Relaxed structures: Fm-3m Pb(110) on Ama2 Sr2GeSe4(010)

9 cells of Pb(110) on 2 of Sr2GeSe4(010), with [1-1-4] along [100]; the film is strained by −0.1% and −2.2% in the plane and +1.9% along its normal. The learned potential PET-MAD placed the film on the substrate, for up to three pairs of terminations. DFT then relaxed up to 6 Å on each side of the interface, with the rest of the substrate held and the rest of the film rigid, and the same atoms of each slab alone.

The interface (Ge16Pb63Se64Sr32), relaxed in r2SCAN+rVV10:
175
Lattice="0 10.2944 0 -14.8778 0 0 0 0 46.08" pbc="T T F"
Sr -14.592 0.104 6.69
Sr -7.153 0.104 6.69
Se -8.897 2.559 6.807
Se -1.458 2.559 6.807
Se -13.689 7.544 6.765
Se -6.25 7.544 6.765
Sr -10.975 7.481 8.206
Sr -3.536 7.481 8.206
Se -11.953 4.494 8.305
Se -4.514 4.494 8.305
Se -12.17 0.74 8.352
Se -4.731 0.74 8.352
Ge -10.608 2.562 8.401
Ge -3.169 2.562 8.401
Ge -14.692 7.567 8.923
Ge -7.253 7.567 8.923
Se -8.676 9.454 9.024
Se -1.237 9.454 9.024
Se -8.608 5.707 9.173
Se -1.169 5.707 9.173
Sr -14.416 3.074 9.338
Sr -6.977 3.074 9.338
Se -9.644 2.413 10.569
Se -2.205 2.413 10.569
Se -12.961 7.646 10.571
Se -5.523 7.646 10.571
Sr -11.231 10.262 11.338
Sr -3.792 10.262 11.338
Sr -10.988 5.057 11.379
Sr -3.549 5.057 11.379
Se -12.899 2.574 12.074
Se -5.46 2.574 12.074
Se -9.759 7.721 12.136
Se -2.32 7.721 12.136
Sr -14.471 7.721 13.353
Sr -7.032 7.721 13.353
Se -8.503 0.625 13.638
Se -1.064 0.625 13.638
Se -8.503 4.522 13.638
Se -1.064 4.522 13.638
Ge -14.603 2.574 13.721
Ge -7.164 2.574 13.721
Ge -10.883 7.721 14.233
Ge -3.445 7.721 14.233
Se -12.223 5.773 14.317
Se -4.784 5.773 14.317
Se -12.223 9.669 14.317
Se -4.784 9.669 14.317
Sr -10.752 2.574 14.601
Sr -3.313 2.574 14.601
Se -13.479 2.574 15.818
Se -6.04 2.574 15.818
Se -9.179 7.721 15.881
Se -1.74 7.721 15.881
Sr -14.876 0 16.617
Sr -7.437 0 16.617
Sr -14.876 5.147 16.617
Sr -7.437 5.147 16.617
Se -9.179 2.574 17.354
Se -1.74 2.574 17.354
Se -13.479 7.721 17.416
Se -6.04 7.721 17.416
Sr -10.752 7.721 18.633
Sr -3.313 7.721 18.633
Se -12.223 0.625 18.917
Se -4.784 0.625 18.917
Se -12.223 4.522 18.917
Se -4.784 4.522 18.917
Ge -10.883 2.574 19.001
Ge -3.445 2.574 19.001
Ge -14.603 7.721 19.513
Ge -7.164 7.721 19.513
Se -8.503 5.773 19.597
Se -1.064 5.773 19.597
Se -8.503 9.669 19.597
Se -1.064 9.669 19.597
Sr -14.471 2.574 19.881
Sr -7.032 2.574 19.881
Se -9.759 2.574 21.098
Se -2.32 2.574 21.098
Se -12.899 7.721 21.16
Se -5.46 7.721 21.16
Sr -11.223 5.1 21.899
Sr -3.764 5.104 21.908
Sr -11.03 10.239 21.88
Sr -3.592 10.238 21.873
Se -12.932 2.502 22.673
Se -5.477 2.482 22.682
Se -9.676 7.584 22.679
Se -2.219 7.598 22.663
Sr -14.397 8.134 23.911
Sr -6.984 8.162 23.909
Se -1.198 0.522 24.013
Se -8.642 0.527 24.064
Se -8.649 4.316 24.145
Ge -14.733 2.401 24.246
Ge -7.265 2.39 24.265
Se -1.226 4.322 24.305
Se -4.741 5.864 24.845
Ge -10.686 7.69 24.819
Ge -3.233 7.714 24.801
Se -12.21 5.843 24.87
Se -11.989 9.64 25.042
Se -4.569 9.642 25.014
Sr -3.477 2.326 25.191
Sr -10.892 2.383 25.157
Se -13.682 2.255 26.393
Se -8.951 7.638 26.444
Se -1.445 7.733 26.385
Se -6.295 2.287 26.456
Sr -7.127 5.169 26.574
Sr -14.519 5.175 26.783
Pb -6.984 0.035 28.793
Pb -10.272 9.111 28.758
Pb -3.697 1.126 28.949
Pb -0.475 2.198 29.031
Pb -13.543 8.089 29.003
Pb -11.965 3.429 29.099
Pb -2.137 6.894 29.125
Pb -8.895 4.482 29.334
Pb -5.197 5.76 29.292
Pb -12.81 0.592 30.506
Pb -9.484 1.571 30.539
Pb -6.166 2.761 30.493
Pb -14.454 5.14 30.503
Pb -7.921 7.5 30.525
Pb -4.596 8.69 30.537
Pb -11.177 6.411 30.579
Pb -1.255 9.683 30.564
Pb -2.878 3.936 30.654
Pb -3.678 1.137 32.329
Pb -13.646 7.974 32.34
Pb -0.306 2.313 32.449
Pb -11.924 3.448 32.358
Pb -5.331 5.731 32.415
Pb -10.361 9.185 32.389
Pb -6.999 10.292 32.352
Pb -8.595 4.594 32.47
Pb -2.053 6.869 32.537
Pb -12.776 0.576 34.197
Pb -9.47 1.72 34.197
Pb -6.163 2.864 34.197
Pb -2.857 4.008 34.197
Pb -14.429 5.152 34.197
Pb -11.123 6.295 34.197
Pb -7.816 7.439 34.197
Pb -4.51 8.583 34.197
Pb -1.204 9.727 34.197
Pb -6.994 0.004 35.957
Pb -3.688 1.148 35.957
Pb -0.381 2.292 35.957
Pb -11.953 3.435 35.957
Pb -8.647 4.579 35.957
Pb -5.341 5.723 35.957
Pb -2.034 6.867 35.957
Pb -13.606 8.011 35.957
Pb -10.3 9.154 35.957
Pb -12.772 0.574 37.802
Pb -9.466 1.718 37.802
Pb -6.16 2.862 37.802
Pb -2.854 4.006 37.802
Pb -14.425 5.149 37.802
Pb -11.119 6.293 37.802
Pb -7.813 7.437 37.802
Pb -4.507 8.581 37.802
Pb -1.201 9.725 37.802
Pb -6.996 0.001 39.32
Pb -3.69 1.145 39.32
Pb -0.384 2.289 39.32
Pb -11.955 3.432 39.32
Pb -8.649 4.576 39.32
Pb -5.343 5.72 39.32
Pb -2.037 6.864 39.32
Pb -13.608 8.008 39.32
Pb -10.302 9.152 39.32

The strained slab of Fm-3m Pb(110) alone (Pb63), relaxed in r2SCAN+rVV10:
63
Lattice="0 10.2944 0 -14.8778 0 0 0 0 24" pbc="T T F"
Pb -3.684 1.142 6.908
Pb -0.378 2.286 6.908
Pb -11.95 3.43 6.908
Pb -8.644 4.574 6.908
Pb -5.338 5.717 6.908
Pb -2.031 6.861 6.908
Pb -13.603 8.005 6.908
Pb -10.297 9.149 6.908
Pb -6.991 10.293 6.908
Pb -12.774 0.569 8.384
Pb -9.467 1.713 8.384
Pb -6.161 2.857 8.384
Pb -2.855 4.001 8.384
Pb -14.427 5.144 8.384
Pb -11.12 6.288 8.384
Pb -7.814 7.432 8.384
Pb -4.508 8.576 8.384
Pb -1.202 9.72 8.384
Pb -6.987 0 10.2
Pb -3.68 1.144 10.2
Pb -0.374 2.288 10.2
Pb -11.946 3.431 10.2
Pb -8.64 4.575 10.2
Pb -5.334 5.719 10.2
Pb -2.027 6.863 10.2
Pb -13.599 8.007 10.2
Pb -10.293 9.15 10.2
Pb -12.77 0.573 12.021
Pb -9.464 1.717 12.021
Pb -6.158 2.861 12.021
Pb -2.852 4.005 12.021
Pb -14.423 5.149 12.021
Pb -11.117 6.292 12.021
Pb -7.811 7.436 12.021
Pb -4.505 8.58 12.021
Pb -1.198 9.724 12.021
Pb -6.988 0.001 13.781
Pb -3.682 1.145 13.781
Pb -0.376 2.289 13.781
Pb -11.947 3.432 13.781
Pb -8.641 4.576 13.781
Pb -5.335 5.72 13.781
Pb -2.029 6.864 13.781
Pb -13.6 8.008 13.781
Pb -10.294 9.151 13.781
Pb -12.767 0.571 15.626
Pb -9.461 1.715 15.626
Pb -6.154 2.859 15.626
Pb -2.848 4.003 15.626
Pb -14.42 5.146 15.626
Pb -11.114 6.29 15.626
Pb -7.807 7.434 15.626
Pb -4.501 8.578 15.626
Pb -1.195 9.722 15.626
Pb -3.684 1.142 17.144
Pb -0.378 2.286 17.144
Pb -11.95 3.429 17.144
Pb -8.643 4.573 17.144
Pb -5.337 5.717 17.144
Pb -2.031 6.861 17.144
Pb -13.603 8.005 17.144
Pb -10.296 9.149 17.144
Pb -6.99 10.292 17.144
